Relaxed structures: R-3m KDyS2(0001) on Cmcm AgCuS(100)

4 cells of KDyS2(0001) on 1 of AgCuS(100), with [1-100] along [010]; the film is strained by +0.9% and −3.5% in the plane and +1.0% along its normal. The learned potential PET-MAD placed the film on the substrate, for up to three pairs of terminations. DFT then relaxed up to 6 Å on each side of the interface, with the rest of the substrate held and the rest of the film rigid, and the same atoms of each slab alone.

The interface (24 Ag, 24 Cu, 12 Dy, 12 K and 48 S atoms), relaxed in r2SCAN+rVV10:
120
Lattice="6.7183 0 0 0 8.1124 0 0 0 60.48" pbc="T T F"
S 4.562 2.02 7.783
S 2.158 6.076 7.771
Ag 3.376 4.06 8.302
Ag 3.348 8.11 8.323
Cu 6.482 2.031 8.737
Cu 0.241 6.07 8.729
Cu 4.181 2.032 9.985
Cu 2.527 6.076 9.979
S 1.445 2.051 10.109
S 5.276 6.106 10.099
Ag 6.674 4.052 10.4
Ag 0.055 8.104 10.38
Ag 3.363 4.064 11.927
Ag 3.367 8.111 11.901
Cu 0.342 2.026 12.103
S 4.743 2.031 12.127
S 1.972 6.09 12.125
Cu 6.364 6.094 12.099
Ag 0 0 14.068
S 1.361 2.028 14.068
Cu 3.635 2.028 14.068
Ag 0 4.056 14.068
Cu 3.083 6.084 14.068
S 5.357 6.084 14.068
Ag 3.359 0 16.035
Cu 0.276 2.028 16.035
S 4.72 2.028 16.035
Ag 3.359 4.056 16.035
S 1.998 6.084 16.035
Cu 6.442 6.084 16.035
Ag 0 0 18.002
S 1.361 2.028 18.002
Cu 3.635 2.028 18.002
Ag 0 4.056 18.002
Cu 3.083 6.084 18.002
S 5.357 6.084 18.002
Ag 3.359 0 19.968
Cu 0.276 2.028 19.968
S 4.72 2.028 19.968
Ag 3.359 4.056 19.968
S 1.998 6.084 19.968
Cu 6.442 6.084 19.968
Ag 0 0 21.935
S 1.361 2.028 21.935
Cu 3.635 2.028 21.935
Ag 0 4.056 21.935
Cu 3.083 6.084 21.935
S 5.357 6.084 21.935
Ag 3.359 0 23.902
Cu 0.276 2.028 23.902
S 4.72 2.028 23.902
Ag 3.359 4.056 23.902
S 1.998 6.084 23.902
Cu 6.442 6.084 23.902
S 1.343 1.93 25.815
S 5.364 5.99 25.814
Cu 3.675 1.868 25.931
Cu 3.03 5.937 25.939
Ag 6.086 0.247 25.953
Ag 0.631 4.302 25.954
Ag 1.941 0.033 27.532
Ag 4.746 4.074 27.473
Cu 0.318 2.208 27.822
Cu 6.372 6.266 27.826
S 4.687 1.66 27.917
S 1.997 5.718 27.914
Cu 2.778 2.338 28.647
Cu 3.916 6.395 28.613
S 1.032 2.569 29.882
S 5.638 6.593 29.893
Ag 0.115 0.433 30.851
Ag 6.707 4.656 30.967
K 3.399 0.456 31.197
K 3.314 4.527 31.196
S 0.981 0.43 33.215
S 4.365 2.491 33.225
S 0.98 4.525 33.238
S 4.331 6.537 33.29
Dy 5.427 0.452 34.724
Dy 2.073 2.476 34.703
Dy 5.421 4.516 34.735
Dy 2.069 6.542 34.744
S 3.152 0.469 36.224
S 6.532 2.481 36.223
S 3.145 4.496 36.226
S 6.519 6.543 36.247
K 0.876 0.456 38.387
K 4.236 2.484 38.387
K 0.876 4.512 38.387
K 4.236 6.54 38.387
S 5.37 0.456 40.559
S 2.011 2.484 40.559
S 5.37 4.513 40.559
S 2.011 6.541 40.559
Dy 3.117 0.456 42.062
Dy 6.476 2.484 42.062
Dy 3.117 4.512 42.062
Dy 6.476 6.54 42.062
S 0.863 0.456 43.565
S 4.222 2.484 43.565
S 0.863 4.512 43.565
S 4.222 6.54 43.565
K 5.355 0.456 45.736
K 1.996 2.484 45.736
K 5.355 4.512 45.736
K 1.996 6.54 45.736
S 3.075 0.456 47.88
S 6.459 2.484 47.875
S 3.075 4.513 47.88
S 6.459 6.54 47.875
Dy 0.81 0.451 49.401
Dy 4.202 2.481 49.382
Dy 0.81 4.507 49.401
Dy 4.202 6.537 49.382
S 5.287 0.456 50.886
S 1.92 2.483 50.91
S 5.287 4.512 50.886
S 1.92 6.539 50.91
K 3.021 0.452 52.772
K 3.021 4.508 52.772

The strained slab of R-3m KDyS2(0001) alone (12 Dy, 12 K and 24 S atoms), relaxed in r2SCAN+rVV10:
48
Lattice="6.7183 0 0 0 8.1124 0 0 0 34.56" pbc="T T F"
K 3.205 0.469 6.603
K 3.209 4.526 6.603
S 0.928 0.47 8.443
S 4.304 2.497 8.429
S 0.928 4.526 8.442
S 4.304 6.554 8.43
Dy 5.41 0.469 9.94
Dy 2.011 2.498 9.942
Dy 5.41 4.526 9.939
Dy 2.011 6.554 9.942
S 3.135 0.47 11.44
S 6.476 2.498 11.447
S 3.135 4.526 11.44
S 6.476 6.554 11.447
K 0.852 0.47 13.605
K 4.211 2.498 13.605
K 0.852 4.526 13.605
K 4.211 6.554 13.605
S 5.346 0.471 15.777
S 1.987 2.499 15.777
S 5.346 4.527 15.777
S 1.987 6.555 15.777
Dy 3.093 0.47 17.28
Dy 6.452 2.498 17.28
Dy 3.093 4.526 17.28
Dy 6.452 6.554 17.28
S 0.839 0.47 18.784
S 4.198 2.498 18.784
S 0.839 4.526 18.784
S 4.198 6.554 18.784
K 5.331 0.47 20.954
K 1.972 2.498 20.954
K 5.331 4.526 20.954
K 1.972 6.554 20.954
S 3.051 0.471 23.098
S 6.435 2.499 23.094
S 3.051 4.527 23.098
S 6.435 6.555 23.094
Dy 0.785 0.465 24.619
Dy 4.178 2.495 24.601
Dy 0.785 4.521 24.619
Dy 4.178 6.551 24.601
S 5.263 0.47 26.104
S 1.896 2.497 26.128
S 5.263 4.527 26.104
S 1.896 6.553 26.128
K 2.997 0.466 27.991
K 2.997 4.522 27.991
